Relaxed structures: Fm-3m Al(111) on P-3m1 MgI2(0001)

9 cells of Al(111) on 4 of MgI2(0001), with [01-1] along [11-20]; the film is strained by −1.5% and −1.5% in the plane and +1.4% along its normal. The learned potential PET-MAD placed the film on the substrate, for up to three pairs of terminations. DFT then relaxed up to 6 Å on each side of the interface, with the rest of the substrate held and the rest of the film rigid, and the same atoms of each slab alone.

The interface (Al54I24Mg12), relaxed in r2SCAN+rVV10:
90
Lattice="8.3107 0 0 -4.1553 7.1972 0 0 0 46.08" pbc="T T F"
I 2.075 1.196 6.924
I 6.23 1.196 6.924
I -0.003 4.794 6.924
I 4.152 4.794 6.924
Mg 2.073 3.593 8.578
Mg 6.228 3.593 8.578
Mg -0.005 7.192 8.578
Mg 4.15 7.192 8.578
I -0.005 2.395 10.239
I 4.151 2.395 10.239
I -2.082 5.993 10.239
I 2.073 5.993 10.239
I 2.078 1.2 13.759
I 6.233 1.2 13.759
I 0 4.798 13.759
I 4.155 4.798 13.759
Mg 0 0 15.425
Mg 4.155 0 15.425
Mg -2.078 3.599 15.425
Mg 2.078 3.599 15.425
I 0 2.399 17.09
I 4.155 2.399 17.09
I -2.078 5.998 17.09
I 2.078 5.998 17.09
I 2.075 1.204 20.543
I 6.231 1.204 20.543
I -0.001 4.801 20.546
I 4.155 4.802 20.543
Mg -0.003 0.005 22.203
Mg 4.152 0.006 22.205
Mg 2.077 3.603 22.206
Mg 6.229 3.603 22.206
I -0.004 2.402 23.877
I 4.152 2.405 23.873
I -2.084 6.004 23.872
I 2.075 6.005 23.872
Al -0.035 1.921 27.573
Al 2.733 1.922 27.568
Al 5.509 1.923 27.578
Al -1.419 4.321 27.576
Al 1.349 4.321 27.561
Al 4.121 4.326 27.56
Al -2.805 6.724 27.578
Al -0.034 6.723 27.573
Al 2.738 6.725 27.571
Al 0.012 0.299 29.938
Al 2.782 0.301 29.941
Al 5.554 0.3 29.939
Al -1.373 2.697 29.938
Al 1.4 2.697 29.937
Al 4.169 2.698 29.94
Al -2.759 5.095 29.941
Al 0.013 5.096 29.939
Al 2.786 5.095 29.938
Al 1.456 1.065 32.257
Al 4.226 1.065 32.257
Al 6.996 1.065 32.257
Al 0.071 3.464 32.257
Al 2.841 3.464 32.257
Al 5.611 3.464 32.257
Al -1.314 5.863 32.257
Al 1.456 5.863 32.257
Al 4.226 5.863 32.257
Al 0.071 1.865 34.586
Al 2.841 1.865 34.586
Al 5.611 1.865 34.586
Al -1.314 4.264 34.586
Al 1.456 4.264 34.586
Al 4.226 4.264 34.586
Al -2.699 6.663 34.586
Al 0.071 6.663 34.586
Al 2.841 6.663 34.586
Al 0.076 0.265 36.907
Al 2.846 0.265 36.907
Al 5.616 0.265 36.907
Al -1.31 2.664 36.907
Al 1.461 2.664 36.907
Al 4.231 2.664 36.907
Al -2.695 5.063 36.907
Al 0.076 5.063 36.907
Al 2.846 5.063 36.907
Al 1.464 1.058 39.247
Al 4.234 1.058 39.247
Al 7.005 1.058 39.247
Al 0.079 3.457 39.247
Al 2.849 3.457 39.247
Al 5.619 3.457 39.247
Al -1.306 5.856 39.247
Al 1.464 5.856 39.247
Al 4.234 5.856 39.247

The strained slab of Fm-3m Al(111) alone (Al54), relaxed in r2SCAN+rVV10:
54
Lattice="8.3107 0 0 -4.1553 7.1972 0 0 0 25.6" pbc="T T F"
Al -0.057 1.941 6.952
Al 2.713 1.941 6.952
Al 5.484 1.941 6.952
Al -1.442 4.34 6.952
Al 1.328 4.34 6.952
Al 4.099 4.34 6.952
Al -2.827 6.739 6.952
Al -0.057 6.739 6.952
Al 2.714 6.739 6.952
Al -0.03 0.329 9.317
Al 2.74 0.329 9.317
Al 5.51 0.329 9.317
Al -1.415 2.728 9.317
Al 1.355 2.728 9.317
Al 4.125 2.728 9.317
Al -2.8 5.127 9.317
Al -0.03 5.127 9.317
Al 2.74 5.127 9.317
Al 1.381 1.116 11.636
Al 4.151 1.116 11.636
Al 6.922 1.116 11.636
Al -0.004 3.515 11.636
Al 2.766 3.515 11.636
Al 5.537 3.515 11.636
Al -1.389 5.914 11.636
Al 1.381 5.914 11.636
Al 4.151 5.914 11.636
Al -0.004 1.916 13.964
Al 2.766 1.916 13.964
Al 5.537 1.916 13.964
Al -1.389 4.315 13.964
Al 1.381 4.315 13.964
Al 4.151 4.315 13.964
Al -2.774 6.714 13.964
Al -0.004 6.714 13.964
Al 2.766 6.714 13.964
Al 0.001 0.316 16.285
Al 2.771 0.316 16.285
Al 5.541 0.316 16.285
Al -1.384 2.715 16.285
Al 1.386 2.715 16.285
Al 4.156 2.715 16.285
Al -2.769 5.114 16.285
Al 0.001 5.114 16.285
Al 2.771 5.114 16.285
Al 1.389 1.109 18.625
Al 4.16 1.109 18.625
Al 6.93 1.109 18.625
Al 0.004 3.508 18.625
Al 2.775 3.508 18.625
Al 5.545 3.508 18.625
Al -1.381 5.907 18.625
Al 1.389 5.907 18.625
Al 4.16 5.907 18.625
